Relaxed structures from a DFT study of these cases:
- bis(ethylcyclopentadienyl)ruthenium adsorbed on a full inhibitor layer of methanethiol (bound by MeSH → CH3S* + ½ H2; 6.1 per nm²) on bare Cu(111)
- the reaction [CH3S]* + Ru(EtCp)2 → EtCp* + [CH3S]Ru(EtCp)* (Ru(EtCp)2 = bis(ethylcyclopentadienyl)ruthenium) at a full inhibitor layer of methanethiol (bound by MeSH → CH3S* + ½ H2; 6.1 per nm²) on bare Cu(111)
- the reaction Ru(EtCp)2 → C14H17Ru* + H* (by C-H scission; Ru(EtCp)2 = bis(ethylcyclopentadienyl)ruthenium) at a full inhibitor layer of methanethiol (bound by MeSH → CH3S* + ½ H2; 6.1 per nm²) on bare Cu(111)
- bis(ethylcyclopentadienyl)ruthenium adsorbed on a full inhibitor layer of methanethiol (bound by MeSH → CH3S* + ½ H2; 6.1 per nm²), less one molecule per cell, on bare Cu(111)
- the reaction Ru(EtCp)2 → C14H17Ru* + H* (by C-H scission; Ru(EtCp)2 = bis(ethylcyclopentadienyl)ruthenium) at a full inhibitor layer of methanethiol (bound by MeSH → CH3S* + ½ H2; 6.1 per nm²), less one molecule per cell, on bare Cu(111)
- the reaction [CH3S]* + Ru(EtCp)2 → EtCp* + [CH3S]Ru(EtCp) (Ru(EtCp)2 = bis(ethylcyclopentadienyl)ruthenium) at a full inhibitor layer of methanethiol (bound by MeSH → CH3S* + ½ H2; 6.1 per nm²), less one molecule per cell, on bare Cu(111)

They can include metastable forms and reference structures, such as a clean host or a free molecule. Learned potentials proposed many of the starting structures, and made any amorphous part.

A slab (C23Cu108H45RuS9, net moment 0.7 μB), relaxed in r2SCAN+rVV10 with the first 54 atoms held:
186
Lattice="13.0813 0 0 -6.5407 11.3288 0 0 0 30" pbc="T T F"
Cu 2.907 0 6
Cu 7.267 0 6
Cu 11.628 0 6
Cu 0.727 1.259 6
Cu 5.087 1.259 6
Cu 9.448 1.259 6
Cu -1.454 2.518 6
Cu 2.907 2.518 6
Cu 7.267 2.518 6
Cu 0.727 3.776 6
Cu 5.087 3.776 6
Cu 9.448 3.776 6
Cu -1.454 5.035 6
Cu 2.907 5.035 6
Cu 7.267 5.035 6
Cu -3.634 6.294 6
Cu 0.727 6.294 6
Cu 5.087 6.294 6
Cu -1.454 7.553 6
Cu 2.907 7.553 6
Cu 7.267 7.553 6
Cu -3.634 8.811 6
Cu 0.727 8.811 6
Cu 5.087 8.811 6
Cu -5.814 10.07 6
Cu -1.453 10.07 6
Cu 2.907 10.07 6
Cu 1.454 0 8.056
Cu 5.814 0 8.056
Cu 10.174 0 8.056
Cu -0.727 1.259 8.056
Cu 3.634 1.259 8.056
Cu 7.994 1.259 8.056
Cu 1.454 2.518 8.056
Cu 5.814 2.518 8.056
Cu 10.174 2.518 8.056
Cu -0.727 3.776 8.056
Cu 3.634 3.776 8.056
Cu 7.994 3.776 8.056
Cu -2.907 5.035 8.056
Cu 1.454 5.035 8.056
Cu 5.814 5.035 8.056
Cu -0.727 6.294 8.056
Cu 3.634 6.294 8.056
Cu 7.994 6.294 8.056
Cu -2.907 7.553 8.056
Cu 1.454 7.553 8.056
Cu 5.814 7.553 8.056
Cu -5.087 8.811 8.056
Cu -0.727 8.811 8.056
Cu 3.634 8.811 8.056
Cu -2.907 10.07 8.056
Cu 1.454 10.07 8.056
Cu 5.814 10.07 8.056
Cu 8.71 0.016 10.104
Cu 6.529 1.245 10.085
Cu 10.907 1.236 10.149
Cu 2.159 1.25 10.131
Cu -0.003 2.484 10.071
Cu 4.352 2.489 10.076
Cu 8.732 2.515 10.085
Cu 2.173 3.76 10.08
Cu 6.528 3.794 10.101
Cu 10.885 3.752 10.12
Cu -0.014 5.044 10.092
Cu 4.352 5.021 10.097
Cu -2.194 6.282 10.098
Cu 2.17 6.29 10.087
Cu 6.549 6.29 10.082
Cu -0.019 7.537 10.119
Cu 4.343 7.545 10.094
Cu 8.719 7.523 10.128
Cu -2.175 8.807 10.113
Cu 2.17 8.8 10.095
Cu 6.561 8.799 10.127
Cu -4.368 10.051 10.094
Cu 0.001 10.058 10.087
Cu 4.364 10.07 10.077
Cu -2.191 11.325 10.124
Cu 8.717 5.017 10.192
Cu 6.522 11.313 10.169
Cu 7.258 2.544 12.036
Cu 0.723 3.774 12.047
Cu 2.916 0.022 12.133
Cu 7.287 0.053 12.139
Cu -1.404 2.523 12.138
Cu 2.868 2.548 12.136
Cu 5.054 3.757 12.131
Cu -1.435 4.977 12.107
Cu 2.912 5.009 12.094
Cu 5.073 6.277 12.08
Cu -3.606 8.759 12.112
Cu 0.742 8.776 12.119
Cu 5.077 8.786 12.078
Cu 2.894 10.065 12.067
Cu 0.714 1.241 12.225
Cu 9.432 1.244 12.168
Cu 5.133 1.283 12.164
Cu 7.198 4.99 12.233
Cu 0.73 6.259 12.176
Cu 9.466 6.255 12.226
Cu 7.249 7.537 12.184
Cu -1.429 7.554 12.183
Cu 2.934 7.597 12.175
Cu 7.222 10.046 12.203
Cu -1.459 10.069 12.153
Cu 9.437 3.745 12.258
Cu 5.017 11.242 12.259
S -4.328 10.14 13.869
S -0.019 10.182 13.892
S 4.111 2.239 13.991
S -2.105 6.354 13.967
S 2.144 6.455 13.958
S -0.226 2.22 14.125
S 7.251 6.314 14.091
S 9.495 2.344 14.162
H 7.096 2.015 14.294
H 1.658 3.712 14.359
S 4.851 10.858 14.536
H 4.847 6.536 14.614
H 3.446 8.892 14.63
H 5.551 4.063 14.777
H 2.502 10.375 14.923
C 7.871 2.329 14.999
C 0.791 3.469 14.97
C 4.639 3.584 15.131
H 0.184 4.356 15.141
C 5.787 6.834 15.078
C 3.445 9.866 15.124
H 3.839 4.322 15.193
H 5.823 7.92 15.174
H -3.21 8.145 15.176
H 0.871 8.133 15.165
H 5.123 0.269 15.276
H 7.652 3.331 15.362
C 1.261 7.146 15.413
C -0.908 10.647 15.432
H 2.547 0.564 15.487
C -2.703 7.226 15.469
C -4.576 10.971 15.485
H -5.641 11.18 15.583
Ru 11.184 1.601 15.684
H 0.44 6.475 15.666
H -1.631 9.871 15.671
H 7.913 1.613 15.818
H 1.128 3.034 15.912
H -3.404 6.572 15.985
H 4.808 3.126 16.107
H 5.872 6.372 16.063
H -1.843 7.443 16.102
H 1.973 7.206 16.236
H 3.569 9.727 16.199
H -0.17 10.729 16.231
H -4.23 10.295 16.267
H 9.494 4.42 16.465
H 6.584 9.435 17.02
H -0.731 3.79 17.262
C 10.398 2.742 17.419
C -1.269 2.861 17.364
C 9.43 3.886 17.419
H 0.368 1.307 17.519
C -0.684 1.552 17.493
H 8.415 3.492 17.49
C 11.323 0.625 17.618
C 10.091 1.343 17.574
H 7.258 7.921 17.604
H 9.104 0.921 17.689
H 4.89 10.885 17.721
C 6.651 8.782 17.893
H 5.646 8.419 18.129
H -1.177 9.423 18.194
H -3.4 7.969 18.416
C -2.172 9.795 18.397
H -2.419 5.324 18.494
C -3.32 9.043 18.512
H 4.721 0.679 18.624
C 9.679 4.858 18.573
H 8.931 5.653 18.572
C -2.515 11.179 18.636
C -4.401 9.931 18.843
C -3.875 11.246 18.908
C 7.274 9.511 19.088
H 2.101 0.804 19.163
H 6.671 10.384 19.356
H 9.629 4.347 19.537
H 7.245 8.838 19.955

A slab (C15Cu108H33S8), relaxed in r2SCAN+rVV10 with the first 54 atoms held:
164
Lattice="13.0813 0 0 -6.5407 11.3288 0 0 0 30" pbc="T T F"
Cu 2.907 0 6
Cu 7.267 0 6
Cu 11.628 0 6
Cu 0.727 1.259 6
Cu 5.087 1.259 6
Cu 9.448 1.259 6
Cu -1.454 2.518 6
Cu 2.907 2.518 6
Cu 7.267 2.518 6
Cu 0.727 3.776 6
Cu 5.087 3.776 6
Cu 9.448 3.776 6
Cu -1.454 5.035 6
Cu 2.907 5.035 6
Cu 7.267 5.035 6
Cu -3.634 6.294 6
Cu 0.727 6.294 6
Cu 5.087 6.294 6
Cu -1.454 7.553 6
Cu 2.907 7.553 6
Cu 7.267 7.553 6
Cu -3.634 8.811 6
Cu 0.727 8.811 6
Cu 5.087 8.811 6
Cu -5.814 10.07 6
Cu -1.453 10.07 6
Cu 2.907 10.07 6
Cu 1.454 0 8.056
Cu 5.814 0 8.056
Cu 10.174 0 8.056
Cu -0.727 1.259 8.056
Cu 3.634 1.259 8.056
Cu 7.994 1.259 8.056
Cu 1.454 2.518 8.056
Cu 5.814 2.518 8.056
Cu 10.174 2.518 8.056
Cu -0.727 3.776 8.056
Cu 3.634 3.776 8.056
Cu 7.994 3.776 8.056
Cu -2.907 5.035 8.056
Cu 1.454 5.035 8.056
Cu 5.814 5.035 8.056
Cu -0.727 6.294 8.056
Cu 3.634 6.294 8.056
Cu 7.994 6.294 8.056
Cu -2.907 7.553 8.056
Cu 1.454 7.553 8.056
Cu 5.814 7.553 8.056
Cu -5.087 8.811 8.056
Cu -0.727 8.811 8.056
Cu 3.634 8.811 8.056
Cu -2.907 10.07 8.056
Cu 1.454 10.07 8.056
Cu 5.814 10.07 8.056
Cu 4.362 0 10.121
Cu 8.708 0.01 10.109
Cu 2.17 1.252 10.102
Cu 6.532 1.266 10.149
Cu 10.893 1.252 10.12
Cu -0.012 2.496 10.07
Cu 4.359 2.49 10.082
Cu 8.706 2.529 10.102
Cu 2.177 3.75 10.095
Cu 6.551 3.773 10.134
Cu 10.873 3.751 10.133
Cu -0.005 5.037 10.096
Cu 4.35 5.021 10.086
Cu -2.196 6.286 10.08
Cu 2.174 6.288 10.085
Cu 6.547 6.284 10.083
Cu -0.007 7.537 10.109
Cu 8.71 7.524 10.117
Cu 4.348 7.552 10.119
Cu -2.179 8.81 10.111
Cu 2.183 8.802 10.098
Cu 6.53 8.799 10.123
Cu -4.36 10.049 10.081
Cu -0.003 10.058 10.09
Cu 4.367 10.064 10.074
Cu 6.528 11.32 10.121
Cu 8.717 5.022 10.194
Cu 2.917 0.03 12.106
Cu 7.279 0.02 12.147
Cu 9.421 1.297 12.119
Cu 0.725 3.752 12.078
Cu 5.077 3.775 12.092
Cu -1.435 4.99 12.083
Cu 2.916 4.994 12.102
Cu 5.072 6.258 12.085
Cu -1.408 7.547 12.133
Cu -3.617 8.726 12.111
Cu 0.769 8.769 12.11
Cu -1.484 10.073 12.15
Cu 2.909 10.082 12.085
Cu 7.227 10.065 12.126
Cu 11.564 0.007 12.156
Cu 0.753 1.265 12.156
Cu 5.106 1.304 12.222
Cu -1.431 2.53 12.163
Cu 2.901 2.548 12.155
Cu 7.275 2.553 12.225
Cu 7.218 5.01 12.23
Cu 0.729 6.236 12.177
Cu 9.471 6.248 12.222
Cu 2.904 7.562 12.179
Cu 7.227 7.557 12.16
Cu 5.035 8.76 12.166
Cu 9.447 3.744 12.299
S -4.36 10.098 13.793
S -0.044 10.129 13.885
H 9.408 1.254 14
S -0.263 1.967 14.041
S 2.133 6.404 13.975
S 7.19 6.351 14.049
S -2.123 6.498 13.973
S 4.895 10.025 14.014
S 3.878 1.945 14.085
C 8.944 2.261 14.062
H 6.805 1.639 14.464
H 5.313 3.851 14.63
H 4.776 6.397 14.581
C 7.613 2.329 14.66
H 10.793 3.38 14.67
H 2.578 9.505 14.671
C 9.729 3.256 14.77
H 1.468 3.5 14.813
H -0.138 4.28 14.809
C 0.41 3.363 15.028
C 4.393 3.428 15.032
H 3.601 4.176 14.997
H -2.299 8.699 14.973
C 5.709 6.594 15.107
H 0.516 7.848 15.071
C 3.443 9.969 15.141
C -2.543 7.693 15.303
H 0.932 0.005 15.418
C 1.15 7.025 15.399
H 5.713 7.631 15.444
H 5.255 0.11 15.491
H -3.609 7.612 15.508
C -4.888 10.519 15.488
H 3.202 10.986 15.454
C -0.462 10.728 15.572
C 7.641 3.291 15.656
C 8.944 3.846 15.746
H 0.54 6.204 15.774
H -5.349 9.635 15.927
H 5.801 5.917 15.957
H 3.745 9.386 16.012
H 0.418 11.209 15.995
H 0.278 3.094 16.077
H 4.56 3.112 16.063
H -4.007 10.823 16.051
H -1.962 7.418 16.184
H 1.85 7.358 16.165
H -0.751 9.868 16.174
H 6.81 3.56 16.291
H -2.786 5.33 16.405
H 7.991 6.339 16.715
C 9.464 4.753 16.817
C 8.439 5.679 17.459
H 9.906 4.126 17.603
H 7.634 5.113 17.933
H 8.903 6.297 18.23

A molecule (C8H12RuS), relaxed in r2SCAN+rVV10:
22
C8H12RuS
C 1.353 2.826 -0.889
S 0.916 1.477 -2.031
H 1.491 2.43 0.114
H 2.274 3.296 -1.231
H 0.555 3.566 -0.886
Ru 0.487 -0.56 -1.386
C 0.823 -0.94 0.618
C -0.59 -1.08 0.336
C -1.719 -0.323 0.953
C -1.4 1.129 1.282
C -0.724 -2.174 -0.591
C 0.564 -2.694 -0.884
C 1.53 -1.927 -0.16
H 1.271 -0.235 1.301
H -2.577 -0.371 0.276
H -2.023 -0.849 1.868
H -1.116 1.666 0.375
H -0.576 1.206 1.994
H -2.265 1.624 1.725
H -1.657 -2.511 -1.018
H 0.786 -3.483 -1.586
H 2.599 -2.074 -0.181

A slab (C22Cu108H42RuS8), relaxed in r2SCAN+rVV10 with the first 54 atoms held:
181
Lattice="13.0813 0 0 -6.5407 11.3288 0 0 0 30" pbc="T T F"
Cu 2.907 0 6
Cu 7.267 0 6
Cu 11.628 0 6
Cu 0.727 1.259 6
Cu 5.087 1.259 6
Cu 9.448 1.259 6
Cu -1.454 2.518 6
Cu 2.907 2.518 6
Cu 7.267 2.518 6
Cu 0.727 3.776 6
Cu 5.087 3.776 6
Cu 9.448 3.776 6
Cu -1.454 5.035 6
Cu 2.907 5.035 6
Cu 7.267 5.035 6
Cu -3.634 6.294 6
Cu 0.727 6.294 6
Cu 5.087 6.294 6
Cu -1.454 7.553 6
Cu 2.907 7.553 6
Cu 7.267 7.553 6
Cu -3.634 8.811 6
Cu 0.727 8.811 6
Cu 5.087 8.811 6
Cu -5.814 10.07 6
Cu -1.453 10.07 6
Cu 2.907 10.07 6
Cu 1.454 0 8.056
Cu 5.814 0 8.056
Cu 10.174 0 8.056
Cu -0.727 1.259 8.056
Cu 3.634 1.259 8.056
Cu 7.994 1.259 8.056
Cu 1.454 2.518 8.056
Cu 5.814 2.518 8.056
Cu 10.174 2.518 8.056
Cu -0.727 3.776 8.056
Cu 3.634 3.776 8.056
Cu 7.994 3.776 8.056
Cu -2.907 5.035 8.056
Cu 1.454 5.035 8.056
Cu 5.814 5.035 8.056
Cu -0.727 6.294 8.056
Cu 3.634 6.294 8.056
Cu 7.994 6.294 8.056
Cu -2.907 7.553 8.056
Cu 1.454 7.553 8.056
Cu 5.814 7.553 8.056
Cu -5.087 8.811 8.056
Cu -0.727 8.811 8.056
Cu 3.634 8.811 8.056
Cu -2.907 10.07 8.056
Cu 1.454 10.07 8.056
Cu 5.814 10.07 8.056
Cu 2.166 1.242 10.126
Cu 10.907 1.242 10.093
Cu 6.527 1.263 10.113
Cu 0.006 2.5 10.09
Cu 4.344 2.52 10.075
Cu 8.718 2.501 10.091
Cu 2.161 3.748 10.12
Cu 6.537 3.767 10.114
Cu 10.888 3.78 10.124
Cu -0.019 5.008 10.115
Cu 4.365 5.024 10.121
Cu 8.724 5.017 10.091
Cu -2.166 6.295 10.079
Cu 2.169 6.281 10.063
Cu 6.528 6.274 10.098
Cu 4.355 7.535 10.087
Cu 8.694 7.542 10.097
Cu -0.016 7.552 10.104
Cu -2.183 8.802 10.133
Cu 2.166 8.814 10.111
Cu 6.537 8.805 10.136
Cu -4.364 10.064 10.091
Cu -0.007 10.063 10.097
Cu 4.363 10.052 10.089
Cu -2.195 11.318 10.135
Cu 2.175 11.305 10.112
Cu 6.536 11.319 10.154
Cu 7.277 0.048 12.114
Cu 9.476 1.226 12.098
Cu 5.057 1.293 12.127
Cu -1.445 2.514 12.085
Cu 2.882 2.502 12.146
Cu 2.875 5.036 12.095
Cu 7.327 5.028 12.127
Cu -3.614 6.287 12.068
Cu 0.753 6.275 12.085
Cu 2.878 7.505 12.091
Cu -3.644 8.749 12.109
Cu 5.059 8.756 12.122
Cu 2.887 0.005 12.178
Cu 11.622 0.015 12.176
Cu 0.688 1.248 12.211
Cu 7.248 2.521 12.167
Cu 0.698 3.813 12.201
Cu 5.124 3.8 12.153
Cu 9.472 3.786 12.183
Cu -1.479 5.017 12.176
Cu 5.004 6.291 12.182
Cu 7.261 7.515 12.188
Cu -1.463 7.557 12.201
Cu 0.758 8.738 12.165
Cu 2.907 10.028 12.175
Cu 7.258 10.03 12.189
Cu -1.473 10.077 12.175
S 8.616 2.644 13.941
S 6.399 6.291 13.949
S 0.031 9.975 13.872
S 4.265 2.681 13.952
S -4.345 10.123 13.969
S 4.351 10.192 13.977
S 0.563 2.563 14.074
S -1.495 6.26 14.059
H 9.238 5.878 14.649
H 11.487 1.627 14.729
H 5.929 1.176 14.912
H -1.573 3.405 14.886
H 3.606 7.25 14.892
H 9.302 0.396 14.996
H 4.286 0.488 14.967
C -1.002 2.488 15.035
C 4.88 1.39 15.111
C -3.02 6.461 15.063
H -3.291 7.518 15.079
H 6.056 8.397 15.104
H 1.27 5.976 15.222
H 6.788 10.876 15.221
H 7.43 4.286 15.276
C 3.256 10.811 15.321
C 6.48 7.433 15.385
H -0.623 8.261 15.412
C -5.225 10.823 15.43
C 8.037 3.41 15.507
C -0.57 9.347 15.484
H 2.527 10.035 15.541
H 1.708 0.493 15.617
H 7.525 7.546 15.673
H -1.556 9.769 15.678
C 2.993 7.282 15.783
H 5.15 4.296 16.022
C 1.748 6.607 15.958
H 4.749 1.782 16.12
H -0.718 2.394 16.084
H 7.447 2.673 16.05
H 8.914 3.69 16.089
H -2.793 6.114 16.073
H 5.895 6.983 16.187
H 3.881 10.999 16.194
H 0.142 9.643 16.254
H -5.029 10.163 16.274
H -0.569 4.992 16.351
H 2.79 3.137 16.586
C 4.642 4.337 16.975
C 3.283 7.993 16.991
H 4.152 8.607 17.172
C 3.385 3.721 17.275
C 1.256 6.892 17.275
C -0.462 5.045 17.436
Ru 3.179 5.872 17.43
H -0.826 7.161 17.578
H 0.294 4.314 17.727
H -1.416 4.761 17.887
C -0.043 6.445 17.867
C 2.208 7.761 17.905
C 5.071 5.046 18.139
H 5.987 5.611 18.229
C 3.048 4.055 18.623
H 2.116 8.168 18.902
H 0.031 6.5 18.957
H 2.164 3.739 19.158
C 4.082 4.886 19.164
H 4.395 7.491 20.063
H 5.913 6.659 20.401
C 4.145 5.405 20.565
C 4.867 6.741 20.7
H 3.124 5.495 20.947
H 4.643 4.66 21.198
H 4.846 7.094 21.732

A slab (C22Cu108H42RuS8), relaxed in r2SCAN+rVV10 with the first 54 atoms held:
181
Lattice="13.0813 0 0 -6.5407 11.3288 0 0 0 30" pbc="T T F"
Cu 2.907 0 6
Cu 7.267 0 6
Cu 11.628 0 6
Cu 0.727 1.259 6
Cu 5.087 1.259 6
Cu 9.448 1.259 6
Cu -1.454 2.518 6
Cu 2.907 2.518 6
Cu 7.267 2.518 6
Cu 0.727 3.776 6
Cu 5.087 3.776 6
Cu 9.448 3.776 6
Cu -1.454 5.035 6
Cu 2.907 5.035 6
Cu 7.267 5.035 6
Cu -3.634 6.294 6
Cu 0.727 6.294 6
Cu 5.087 6.294 6
Cu -1.454 7.553 6
Cu 2.907 7.553 6
Cu 7.267 7.553 6
Cu -3.634 8.811 6
Cu 0.727 8.811 6
Cu 5.087 8.811 6
Cu -5.814 10.07 6
Cu -1.453 10.07 6
Cu 2.907 10.07 6
Cu 1.454 0 8.056
Cu 5.814 0 8.056
Cu 10.174 0 8.056
Cu -0.727 1.259 8.056
Cu 3.634 1.259 8.056
Cu 7.994 1.259 8.056
Cu 1.454 2.518 8.056
Cu 5.814 2.518 8.056
Cu 10.174 2.518 8.056
Cu -0.727 3.776 8.056
Cu 3.634 3.776 8.056
Cu 7.994 3.776 8.056
Cu -2.907 5.035 8.056
Cu 1.454 5.035 8.056
Cu 5.814 5.035 8.056
Cu -0.727 6.294 8.056
Cu 3.634 6.294 8.056
Cu 7.994 6.294 8.056
Cu -2.907 7.553 8.056
Cu 1.454 7.553 8.056
Cu 5.814 7.553 8.056
Cu -5.087 8.811 8.056
Cu -0.727 8.811 8.056
Cu 3.634 8.811 8.056
Cu -2.907 10.07 8.056
Cu 1.454 10.07 8.056
Cu 5.814 10.07 8.056
Cu 10.892 1.243 10.11
Cu 2.169 1.251 10.119
Cu 6.529 1.254 10.109
Cu 0 2.505 10.081
Cu 4.357 2.504 10.087
Cu 8.728 2.5 10.08
Cu 2.159 3.748 10.113
Cu 6.544 3.766 10.123
Cu 10.887 3.785 10.124
Cu -0.02 5.011 10.118
Cu 4.358 5.028 10.094
Cu 8.692 5.024 10.11
Cu -2.169 6.291 10.084
Cu 2.166 6.285 10.065
Cu 6.525 6.27 10.09
Cu 4.362 7.528 10.107
Cu 8.712 7.548 10.079
Cu -0.023 7.554 10.117
Cu -2.19 8.796 10.149
Cu 2.16 8.812 10.12
Cu 6.526 8.817 10.117
Cu -4.356 10.071 10.095
Cu -0.002 10.06 10.094
Cu 4.359 10.053 10.084
Cu -2.187 11.311 10.126
Cu 2.182 11.308 10.116
Cu 6.534 11.319 10.138
Cu 7.296 0.018 12.108
Cu 2.897 2.539 12.147
Cu 7.295 2.529 12.14
Cu 11.623 2.523 12.087
Cu 5.102 3.814 12.097
Cu 9.438 3.824 12.144
Cu 2.884 5.049 12.076
Cu -3.637 6.299 12.07
Cu 0.754 6.278 12.091
Cu 2.89 7.508 12.098
Cu 7.258 7.533 12.078
Cu 5.083 8.747 12.139
Cu 2.898 0.031 12.159
Cu 11.621 0.025 12.159
Cu 0.685 1.238 12.166
Cu 5.121 1.209 12.159
Cu 9.448 1.219 12.162
Cu 0.696 3.81 12.189
Cu -1.484 5.013 12.191
Cu 7.293 5.071 12.235
Cu 5.055 6.302 12.208
Cu -1.471 7.533 12.225
Cu -3.659 8.741 12.152
Cu 0.753 8.74 12.199
Cu -1.454 10.036 12.161
Cu 2.928 10.018 12.167
Cu 7.278 10.035 12.178
S 4.364 2.445 13.861
S 8.809 2.514 13.942
S 0.014 10.04 13.909
S 4.457 10.131 13.947
S 0.617 2.497 14.029
S -4.233 10.11 13.959
S 6.114 5.66 14.103
S -1.449 6.227 14.09
H 3.047 4.998 14.54
H 7.403 7.717 14.504
H 9.296 5.672 14.591
H 11.54 1.664 14.804
H -1.413 3.437 14.98
H 3.626 7.585 15.038
H 7.015 1.407 15.131
C -0.887 2.488 15.085
C -3.007 6.273 15.066
C 6.754 7.065 15.09
H 9.526 0.279 15.17
H 6.857 3.192 15.202
C 2.511 5.65 15.218
H -3.337 7.308 15.157
H 0.853 0.173 15.286
C 7.546 2.349 15.271
H 6.869 9.8 15.348
H 2.474 9.906 15.316
C 3.324 10.584 15.324
H 3.186 0.995 15.375
H -0.963 8.46 15.423
C -0.868 9.546 15.441
H -1.85 10.018 15.449
C -5.355 10.468 15.375
C 3.796 1.886 15.508
C 2.836 7.013 15.505
H 5.901 7.631 15.466
H 7.324 6.652 15.924
H 3.219 2.695 15.956
H 0.922 4.316 16.035
C 1.398 5.282 16.034
H 4.679 1.665 16.109
H -0.551 2.356 16.116
H -2.787 5.86 16.053
H 8.077 2.359 16.223
H -0.269 9.865 16.293
H -4.78 10.324 16.291
H 3.889 10.496 16.252
C 1.919 7.474 16.502
C 1.025 6.407 16.834
H 1.893 8.461 16.942
H 5.349 4.024 17.056
H -0.962 7.006 17.247
Ru 3.078 5.821 17.313
H -0.998 4.533 17.453
H 5.867 6.575 17.722
C 4.816 4.603 17.796
C -0.139 6.499 17.769
H 4.087 8.893 18.02
C 5.087 5.962 18.144
C -0.629 5.149 18.277
H 3.252 3.183 18.553
C 3.702 4.165 18.578
H 0.13 7.145 18.61
H 0.182 4.604 18.763
H 5.683 8.737 18.753
H -1.444 5.271 18.992
C 4.62 8.858 18.972
C 4.143 6.379 19.137
C 3.289 5.259 19.403
H 4.494 9.814 19.482
C 4.094 7.708 19.824
H 2.474 5.25 20.112
H 3.06 7.909 20.121
H 4.673 7.65 20.754

A slab (C8Cu108H24S8), relaxed in r2SCAN+rVV10 with the first 54 atoms held:
148
Lattice="13.0813 0 0 -6.5407 11.3288 0 0 0 25" pbc="T T F"
Cu 2.907 0 6
Cu 7.267 0 6
Cu 11.628 0 6
Cu 0.727 1.259 6
Cu 5.087 1.259 6
Cu 9.448 1.259 6
Cu -1.454 2.518 6
Cu 2.907 2.518 6
Cu 7.267 2.518 6
Cu 0.727 3.776 6
Cu 5.087 3.776 6
Cu 9.448 3.776 6
Cu -1.454 5.035 6
Cu 2.907 5.035 6
Cu 7.267 5.035 6
Cu -3.634 6.294 6
Cu 0.727 6.294 6
Cu 5.087 6.294 6
Cu -1.454 7.553 6
Cu 2.907 7.553 6
Cu 7.267 7.553 6
Cu -3.634 8.811 6
Cu 0.727 8.811 6
Cu 5.087 8.811 6
Cu -5.814 10.07 6
Cu -1.453 10.07 6
Cu 2.907 10.07 6
Cu 1.454 0 8.056
Cu 5.814 0 8.056
Cu 10.174 0 8.056
Cu -0.727 1.259 8.056
Cu 3.634 1.259 8.056
Cu 7.994 1.259 8.056
Cu 1.454 2.518 8.056
Cu 5.814 2.518 8.056
Cu 10.174 2.518 8.056
Cu -0.727 3.776 8.056
Cu 3.634 3.776 8.056
Cu 7.994 3.776 8.056
Cu -2.907 5.035 8.056
Cu 1.454 5.035 8.056
Cu 5.814 5.035 8.056
Cu -0.727 6.294 8.056
Cu 3.634 6.294 8.056
Cu 7.994 6.294 8.056
Cu -2.907 7.553 8.056
Cu 1.454 7.553 8.056
Cu 5.814 7.553 8.056
Cu -5.087 8.811 8.056
Cu -0.727 8.811 8.056
Cu 3.634 8.811 8.056
Cu -2.907 10.07 8.056
Cu 1.454 10.07 8.056
Cu 5.814 10.07 8.056
Cu 10.894 1.243 10.11
Cu 2.164 1.252 10.119
Cu 6.532 1.252 10.11
Cu 0.002 2.508 10.087
Cu 4.352 2.509 10.081
Cu 8.729 2.5 10.08
Cu 2.161 3.751 10.116
Cu 6.551 3.762 10.117
Cu 10.887 3.785 10.122
Cu -0.016 5.015 10.118
Cu 4.357 5.027 10.097
Cu 8.695 5.021 10.112
Cu -2.168 6.294 10.083
Cu 2.169 6.283 10.066
Cu 6.523 6.268 10.092
Cu 4.368 7.532 10.115
Cu 8.708 7.544 10.076
Cu -0.019 7.56 10.118
Cu -2.194 8.793 10.139
Cu 2.159 8.809 10.114
Cu 6.523 8.817 10.128
Cu -4.358 10.071 10.096
Cu -0.01 10.065 10.097
Cu 4.364 10.051 10.081
Cu -2.192 11.318 10.124
Cu 2.189 11.309 10.105
Cu 6.536 11.321 10.15
Cu 7.316 0.008 12.1
Cu 2.89 2.535 12.145
Cu 7.304 2.522 12.147
Cu 11.619 2.524 12.086
Cu 5.115 3.799 12.085
Cu 2.889 5.048 12.09
Cu 0.759 6.296 12.094
Cu 9.443 6.291 12.07
Cu 2.881 7.511 12.097
Cu 7.249 7.525 12.081
Cu -3.671 8.724 12.137
Cu -1.503 10.042 12.146
Cu 2.943 10.023 12.14
Cu 2.887 0.043 12.161
Cu 11.607 0.025 12.161
Cu 5.129 1.234 12.151
Cu 9.452 1.212 12.161
Cu 0.672 1.254 12.191
Cu 0.697 3.822 12.196
Cu 9.436 3.815 12.153
Cu -1.49 5.012 12.179
Cu 7.295 5.065 12.233
Cu 5.045 6.292 12.216
Cu -1.466 7.539 12.217
Cu 5.065 8.745 12.176
Cu 0.755 8.784 12.212
Cu 7.279 10.039 12.188
S 4.326 2.418 13.877
S -4.216 10.096 13.944
S -0.118 10.068 13.903
S 8.832 2.475 13.951
S 4.626 10.072 13.977
S 0.639 2.542 14.055
S 6.118 5.646 14.096
S -1.384 6.219 14.069
H 7.491 7.631 14.573
H 9.404 5.627 14.687
H 11.622 1.646 14.913
H -1.471 3.432 14.879
H 2.637 11.004 15.02
H 7.002 1.361 15.087
C -0.874 2.547 15.096
C -2.913 6.295 15.087
C 6.731 7.054 15.101
H -3.283 7.32 15.1
H 2.617 9.22 15.057
H 6.872 3.144 15.209
C 3.234 10.108 15.184
H 0.886 0.175 15.27
H 4.195 0.467 15.294
C 7.548 2.29 15.257
H 5.884 7.697 15.334
C 3.981 1.525 15.439
C -5.246 10.503 15.41
H -0.263 8.243 15.49
C -0.583 9.284 15.498
H 7.027 9.781 15.498
H -1.667 9.342 15.6
H 2.93 1.677 15.683
H 7.158 6.643 16.017
H -0.538 2.574 16.133
H -2.647 5.981 16.098
H 4.619 1.953 16.212
H 8.07 2.262 16.213
H 3.681 10.124 16.178
H -0.093 9.839 16.297
H -4.597 10.47 16.284
